Relaxed crystal structures

CuSbTe (Cmcm), relaxed in rev-vdW-DF2:
{"group": "Cmcm", "cell": {"a": 3.191, "b": 23.578, "c": 4.126}, "sites": [["Cu", "4c", 0, 0.237, 0.25], ["Sb", "4c", 0, 0.0426, 0.25], ["Te", "4c", 0, 0.8321, 0.25]]}

CuAsTe (P21/m), relaxed in rev-vdW-DF2:
{"group": "P2_1/m", "cell": {"a": 6.44, "b": 3.795, "c": 11.98, "beta": 92.64}, "sites": [["Cu", "2e", 0.374, 0.25, 0.4789], ["Cu", "2e", 0.8726, 0.25, 0.48], ["Te", "2e", 0.1388, 0.25, 0.6675], ["Te", "2e", 0.6402, 0.25, 0.6683], ["As", "2e", 0.0841, 0.25, 0.0581], ["As", "2e", 0.4091, 0.25, 0.9452]]}

Cu2GeTe3 (Imm2), relaxed in rev-vdW-DF2:
{"group": "Imm2", "cell": {"a": 12.708, "b": 4.327, "c": 5.924}, "sites": [["Ge", "2a", 0, 0, 0], ["Cu", "4c", 0.3323, 0, 0.0238], ["Te", "2b", 0, 0.5, 0.2813], ["Te", "4c", 0.1736, 0, 0.7543]]}

PbCu2Te3 (P21/m), relaxed in rev-vdW-DF2:
{"group": "P2_1/m", "cell": {"a": 6.555, "b": 4.12, "c": 11.864, "beta": 81.6}, "sites": [["Cu", "2e", 0.3844, 0.25, 0.4754], ["Cu", "2e", 0.8774, 0.25, 0.4788], ["Te", "2e", 0.0836, 0.25, 0.6607], ["Te", "2e", 0.5803, 0.25, 0.6627], ["Pb", "2e", 0.2244, 0.25, 0.0987], ["Te", "2e", 0.7271, 0.25, 0.0876]]}

CuAsTe (P21/m), relaxed in rev-vdW-DF2:
{"group": "P2_1/m", "cell": {"a": 6.298, "b": 3.893, "c": 11.142, "beta": 98.09}, "sites": [["Cu", "2e", 0.3632, 0.25, 0.4762], ["Cu", "2e", 0.8734, 0.25, 0.4714], ["Te", "2e", 0.1709, 0.25, 0.6837], ["Te", "2e", 0.6698, 0.25, 0.679], ["As", "2e", 0.0628, 0.25, 0.0716], ["As", "2e", 0.4726, 0.25, 0.0716]]}

Cu2GeTe3 (Pm), relaxed in rev-vdW-DF2:
{"group": "Pm", "cell": {"a": 6.423, "b": 4.027, "c": 11.4, "beta": 98.13}, "sites": [["Ge", "1a", 0.061, 0, 0.073], ["Te", "1a", 0.4925, 0, 0.0445], ["Te", "1b", 0.9585, 0.5, 0.908], ["Ge", "1b", 0.5128, 0.5, 0.8795], ["Te", "1b", 0.3281, 0.5, 0.3064], ["Te", "1b", 0.8258, 0.5, 0.3009], ["Te", "1a", 0.1636, 0, 0.6499], ["Te", "1a", 0.6632, 0, 0.6466], ["Cu", "1a", 0.3601, 0, 0.4541], ["Cu", "1a", 0.87, 0, 0.448], ["Cu", "1b", 0.1196, 0.5, 0.5019], ["Cu", "1b", 0.636, 0.5, 0.4997]]}

Cu2SnTe3 (Pm), relaxed in rev-vdW-DF2:
{"group": "Pm", "cell": {"a": 6.511, "b": 4.107, "c": 11.686, "beta": 97.98}, "sites": [["Sn", "1a", 0.056, 0, 0.0993], ["Te", "1a", 0.5258, 0, 0.0793], ["Te", "1b", 0.9863, 0.5, 0.9195], ["Sn", "1b", 0.5066, 0.5, 0.8994], ["Te", "1b", 0.3461, 0.5, 0.3367], ["Te", "1b", 0.8404, 0.5, 0.3327], ["Te", "1a", 0.1734, 0, 0.6654], ["Te", "1a", 0.6769, 0, 0.6631], ["Cu", "1a", 0.3731, 0, 0.4783], ["Cu", "1a", 0.8844, 0, 0.4729], ["Cu", "1b", 0.1345, 0.5, 0.5233], ["Cu", "1b", 0.6457, 0.5, 0.5233]]}

BaPd3Te2 (P321), relaxed in rev-vdW-DF2:
{"group": "P321", "cell": {"a": 5.01, "c": 7.453}, "sites": [["Ba", "1a", 0, 0, 0], ["Pd", "3f", 0.3288, 0, 0.5], ["Te", "2d", "1/3", "2/3", 0.232]]}
